Relaxed structures: Pn-3m Cu2O(110) on Fddd Sc2S3(001)

3 cells of Cu2O(110) on 2 of Sc2S3(001), with [1-11] along [100]; the film is strained by +0.6% and +0.0% in the plane and −0.4% along its normal. The learned potential PET-MAD placed the film on the substrate, for up to three pairs of terminations. DFT then relaxed up to 6 Å on each side of the interface, with the rest of the substrate held and the rest of the film rigid, and the same atoms of each slab alone.

The interface (96 Cu, 48 O, 48 S and 32 Sc atoms), relaxed in r2SCAN+rVV10:
224
Lattice="-4.2809 6.0181 0 -8.4602 -6.0181 0 0 0 57.6" pbc="T T F"
S -8.631 -1.587 6.809
S -2.26 -1.587 6.809
S -10.482 1.589 6.813
S -4.112 1.589 6.813
Sc -10.602 -3.004 7.073
Sc -4.231 -3.004 7.073
Sc -7.418 -3.007 8.549
Sc -5.329 3.011 8.549
Sc -9.556 0.003 8.585
Sc -3.186 0.003 8.585
S -11.659 -1.502 8.679
S -5.288 -1.502 8.679
S -7.459 1.504 8.678
S -1.088 1.504 8.678
S -6.328 -4.445 10.413
S -8.501 -1.571 10.414
S -4.239 1.573 10.413
S -6.412 4.447 10.414
Sc -4.231 -3.009 10.529
Sc -2.141 3.01 10.529
S -9.531 -4.447 12.349
Sc -7.415 -3.009 12.29
S -5.3 -1.571 12.349
S -7.441 1.571 12.349
Sc -5.326 3.009 12.29
S -3.211 4.447 12.349
S -6.379 -4.466 14.136
S -8.452 -1.552 14.136
Sc -6.371 0 14.083
Sc 0 0 14.083
S -4.289 1.552 14.136
S -6.362 4.467 14.136
Sc -4.23 -3.009 14.189
Sc -2.14 3.009 14.189
S -9.468 -4.535 15.922
S -5.363 -1.483 15.922
S -7.378 1.483 15.922
S -3.273 4.535 15.922
Sc -7.415 -3.009 15.981
Sc -5.326 3.009 15.981
Sc -6.371 0 17.804
Sc 0 0 17.804
S -6.408 -4.492 17.862
S -8.423 -1.526 17.862
S -4.318 1.526 17.862
S -6.333 4.492 17.862
S -5.334 -1.457 19.649
Sc -9.556 0 19.596
Sc -3.185 0 19.596
S -7.407 1.457 19.649
S -1.037 1.457 19.649
S -3.244 4.561 19.649
Sc -7.415 -3.009 19.702
Sc -5.326 3.009 19.702
S -8.486 -1.438 21.436
S -2.115 -1.438 21.436
S -10.626 1.438 21.436
S -4.255 1.438 21.436
Sc -6.371 0 21.494
Sc 0 0 21.494
S -11.623 -1.473 23.311
Sc -9.551 0 23.331
Sc -3.199 0.002 23.292
S -1.073 1.426 23.318
S -7.48 1.466 23.339
S -5.317 -1.409 23.351
Sc -10.533 -3.039 25.086
Sc -4.277 -2.97 25.084
Sc -4.29 5.959 25.102
S -2.162 -1.485 25.165
Sc -6.402 0.065 25.186
S -10.621 1.47 25.214
S -4.188 1.465 25.201
S -8.569 -1.366 25.309
S -5.26 -1.432 26.832
S -3.212 4.429 26.816
S -1.041 1.405 26.851
S -7.541 1.595 26.919
Sc -3.143 -0.001 26.995
Sc -9.739 0.129 27.156
Cu -10.377 -2.866 28.024
Cu -6.149 2.65 28.203
Cu -6.06 -2.511 28.532
O -10.832 0.338 28.888
O -3.046 0.152 29.036
Cu -7.757 -4.322 29.24
Cu -3.567 4.817 29.275
O -6.953 -0.197 29.39
Cu -3.893 1.78 29.409
O -4.849 3.375 29.368
O -9.122 -3.08 29.485
Cu -8.085 -1.582 29.529
Cu -3.775 -1.484 29.605
Cu -7.91 1.351 29.637
O -4.638 -3.118 29.742
Cu -10.11 0.123 30.581
Cu -1.99 0.145 30.58
Cu -5.979 3.208 30.821
Cu -10.287 -2.903 30.874
Cu -5.964 -0.064 30.886
Cu -5.928 -3.055 31.036
O -0.953 0.115 32.119
Cu -4.06 4.717 32.173
Cu -8.302 -4.454 32.271
O -7.221 -2.977 32.342
Cu -8.244 -1.448 32.349
Cu -3.885 -1.437 32.329
O -9.302 0.051 32.252
Cu -8.182 1.53 32.324
Cu -3.956 1.685 32.283
O -7.132 3.055 32.261
O -2.974 3.238 32.298
O -4.889 0.109 32.359
Cu -10.308 -2.91 33.75
Cu -6.061 -2.91 33.75
Cu -10.325 0.098 33.755
Cu -6.078 0.098 33.755
Cu -1.831 0.098 33.755
Cu -6.095 3.108 33.75
Cu -8.176 -4.412 35.245
O -9.243 -2.915 35.245
O -4.996 -2.915 35.245
Cu -8.192 -1.41 35.247
Cu -3.945 -1.41 35.247
O -11.396 0.103 35.247
O -7.149 0.103 35.247
O -2.902 0.103 35.247
Cu -8.21 1.606 35.245
Cu -3.963 1.606 35.245
O -5.029 3.103 35.245
Cu -3.979 4.608 35.247
Cu -10.308 -2.911 36.742
Cu -6.061 -2.911 36.742
Cu -10.325 0.099 36.736
Cu -6.078 0.099 36.736
Cu -1.831 0.099 36.736
Cu -6.095 3.107 36.742
Cu -8.175 -4.419 38.233
O -7.132 -2.906 38.233
Cu -8.193 -1.403 38.231
Cu -3.946 -1.403 38.231
O -9.259 0.094 38.231
O -5.013 0.094 38.231
O -0.765 0.094 38.231
Cu -8.209 1.599 38.233
Cu -3.962 1.599 38.233
O -7.166 3.112 38.233
O -2.919 3.112 38.233
Cu -3.98 4.615 38.231
Cu -10.308 -2.91 39.722
Cu -6.061 -2.91 39.722
Cu -10.325 0.098 39.728
Cu -6.078 0.098 39.728
Cu -1.831 0.098 39.728
Cu -6.095 3.108 39.722
Cu -8.176 -4.412 41.218
O -9.243 -2.915 41.218
O -4.996 -2.915 41.218
Cu -8.192 -1.41 41.219
Cu -3.945 -1.41 41.219
O -11.396 0.103 41.219
O -7.149 0.103 41.219
O -2.902 0.103 41.219
Cu -8.21 1.606 41.218
Cu -3.963 1.606 41.218
O -5.029 3.103 41.218
Cu -3.979 4.608 41.219
Cu -10.308 -2.911 42.714
Cu -6.061 -2.911 42.714
Cu -10.325 0.099 42.709
Cu -6.078 0.099 42.709
Cu -1.831 0.099 42.709
Cu -6.095 3.107 42.714
Cu -8.175 -4.419 44.205
O -7.132 -2.906 44.205
Cu -8.193 -1.403 44.204
Cu -3.946 -1.403 44.204
O -9.259 0.094 44.204
O -5.013 0.094 44.204
O -0.765 0.094 44.204
Cu -8.209 1.599 44.205
Cu -3.962 1.599 44.205
O -7.166 3.112 44.205
O -2.919 3.112 44.205
Cu -3.98 4.615 44.204
Cu -10.308 -2.91 45.695
Cu -6.061 -2.91 45.695
Cu -10.325 0.098 45.7
Cu -6.078 0.098 45.7
Cu -1.831 0.098 45.7
Cu -6.095 3.108 45.695
O -11.43 0.109 47.145
O -7.183 0.109 47.145
O -2.936 0.109 47.145
Cu -8.235 -4.42 47.167
O -9.29 -2.91 47.211
O -5.043 -2.91 47.211
Cu -8.253 -1.39 47.169
Cu -4.006 -1.39 47.169
Cu -8.269 1.598 47.167
Cu -4.022 1.598 47.167
O -5.077 3.108 47.211
Cu -4.04 4.628 47.169
Cu -10.188 0.102 48.514
Cu -5.941 0.102 48.514
Cu -1.694 0.102 48.514
Cu -10.389 -2.902 48.709
Cu -6.142 -2.902 48.709
Cu -6.176 3.116 48.709
Cu -8.359 -4.308 50.018
Cu -8.368 -1.477 50.014
Cu -4.121 -1.477 50.014
Cu -8.393 1.71 50.018
Cu -4.146 1.71 50.018
Cu -4.155 4.541 50.014
O -7.255 -2.889 50.145
O -7.289 3.129 50.145
O -3.042 3.129 50.145
O -9.304 0.11 50.173
O -5.057 0.11 50.173
O -0.81 0.11 50.173
Cu -11.075 0.125 50.824
Cu -6.828 0.125 50.824
Cu -2.581 0.125 50.824

The strained slab of Pn-3m Cu2O(110) alone (96 Cu and 48 O atoms), relaxed in r2SCAN+rVV10:
144
Lattice="-4.2809 6.0181 0 -8.4602 -6.0181 0 0 0 35.84" pbc="T T F"
Cu -6.539 2.526 6.929
Cu -2.82 2.947 6.972
O -5.372 -2.964 7.139
Cu -6.323 -1.33 7.061
O -9.468 -2.902 7.293
Cu -3.968 -1.781 7.41
O -7.451 0.136 7.449
Cu -8.619 1.556 7.368
O -4.719 2.88 7.356
O -2.924 -0.324 7.489
Cu -8.404 -4.369 7.61
Cu -8.683 -1.267 7.595
O -11.625 0.193 7.552
Cu -4.103 1.069 7.675
Cu -4.205 4.722 7.732
Cu -6.16 -3.072 8.845
Cu -1.891 -0.119 8.967
Cu -10.482 0.171 8.954
Cu -6.316 0.272 8.972
Cu -10.123 -2.919 9.088
Cu -5.705 3.071 9.094
Cu -8.223 -4.368 10.41
O -7.134 -2.869 10.41
Cu -8.241 -1.387 10.39
Cu -3.968 -1.434 10.4
O -5.082 0.048 10.361
O -9.291 0.14 10.384
O -0.763 0.098 10.426
Cu -3.98 1.533 10.423
Cu -8.219 1.643 10.397
O -7.118 3.12 10.362
O -2.946 3.063 10.44
Cu -3.994 4.59 10.439
Cu -10.313 -2.911 11.888
Cu -6.066 -2.911 11.888
Cu -10.331 0.096 11.893
Cu -6.084 0.096 11.893
Cu -1.837 0.096 11.893
Cu -6.1 3.107 11.888
Cu -8.182 -4.413 13.383
O -9.248 -2.917 13.383
O -5.001 -2.917 13.383
Cu -8.197 -1.411 13.385
Cu -3.95 -1.411 13.385
O -11.402 0.102 13.384
O -7.155 0.102 13.384
O -2.907 0.102 13.384
Cu -8.216 1.605 13.383
Cu -3.968 1.605 13.383
O -5.035 3.102 13.383
Cu -3.984 4.607 13.385
Cu -10.314 -2.913 14.879
Cu -6.067 -2.913 14.879
Cu -10.33 0.098 14.874
Cu -6.083 0.098 14.874
Cu -1.836 0.098 14.874
Cu -6.101 3.105 14.879
Cu -8.181 -4.42 16.371
O -7.138 -2.907 16.37
Cu -8.199 -1.404 16.369
Cu -3.951 -1.404 16.369
O -9.265 0.092 16.369
O -5.018 0.092 16.369
O -0.771 0.092 16.369
Cu -8.214 1.598 16.371
Cu -3.967 1.598 16.371
O -7.171 3.111 16.37
O -2.924 3.111 16.37
Cu -3.985 4.614 16.369
Cu -10.313 -2.911 17.86
Cu -6.066 -2.911 17.86
Cu -10.331 0.096 17.865
Cu -6.084 0.096 17.865
Cu -1.837 0.096 17.865
Cu -6.1 3.107 17.86
Cu -8.182 -4.413 19.355
O -9.248 -2.917 19.355
O -5.001 -2.917 19.355
Cu -8.197 -1.411 19.357
Cu -3.95 -1.411 19.357
O -11.402 0.102 19.357
O -7.155 0.102 19.357
O -2.907 0.102 19.357
Cu -8.216 1.605 19.355
Cu -3.968 1.605 19.355
O -5.035 3.102 19.355
Cu -3.984 4.607 19.357
Cu -10.33 0.098 20.846
Cu -6.083 0.098 20.846
Cu -1.836 0.098 20.846
Cu -10.314 -2.913 20.852
Cu -6.067 -2.913 20.852
Cu -6.101 3.105 20.852
Cu -8.181 -4.42 22.343
O -7.138 -2.907 22.343
Cu -8.199 -1.404 22.341
Cu -3.951 -1.404 22.341
O -9.265 0.092 22.342
O -5.018 0.092 22.342
O -0.771 0.092 22.342
Cu -8.214 1.598 22.343
Cu -3.967 1.598 22.343
O -7.171 3.111 22.343
O -2.924 3.111 22.343
Cu -3.985 4.614 22.341
Cu -10.313 -2.911 23.832
Cu -6.066 -2.911 23.832
Cu -10.331 0.096 23.838
Cu -6.084 0.096 23.838
Cu -1.837 0.096 23.838
Cu -6.1 3.107 23.832
Cu -8.241 -4.422 25.305
O -9.296 -2.912 25.349
O -5.049 -2.912 25.349
Cu -8.258 -1.392 25.307
Cu -4.011 -1.392 25.307
O -11.436 0.107 25.283
O -7.189 0.107 25.283
O -2.942 0.107 25.283
Cu -8.275 1.597 25.305
Cu -4.028 1.597 25.305
O -5.083 3.106 25.349
Cu -4.045 4.627 25.307
Cu -10.193 0.101 26.652
Cu -5.947 0.101 26.652
Cu -1.7 0.101 26.652
Cu -10.395 -2.904 26.847
Cu -6.148 -2.904 26.847
Cu -6.182 3.115 26.847
Cu -8.364 -4.309 28.156
Cu -8.374 -1.478 28.152
Cu -4.127 -1.478 28.152
Cu -8.398 1.709 28.156
Cu -4.151 1.709 28.156
Cu -4.16 4.54 28.152
O -7.261 -2.89 28.283
O -9.309 0.108 28.311
O -5.062 0.108 28.311
O -0.815 0.108 28.311
O -7.295 3.128 28.283
O -3.048 3.128 28.283
Cu -11.08 0.124 28.962
Cu -6.833 0.124 28.962
Cu -2.586 0.124 28.962
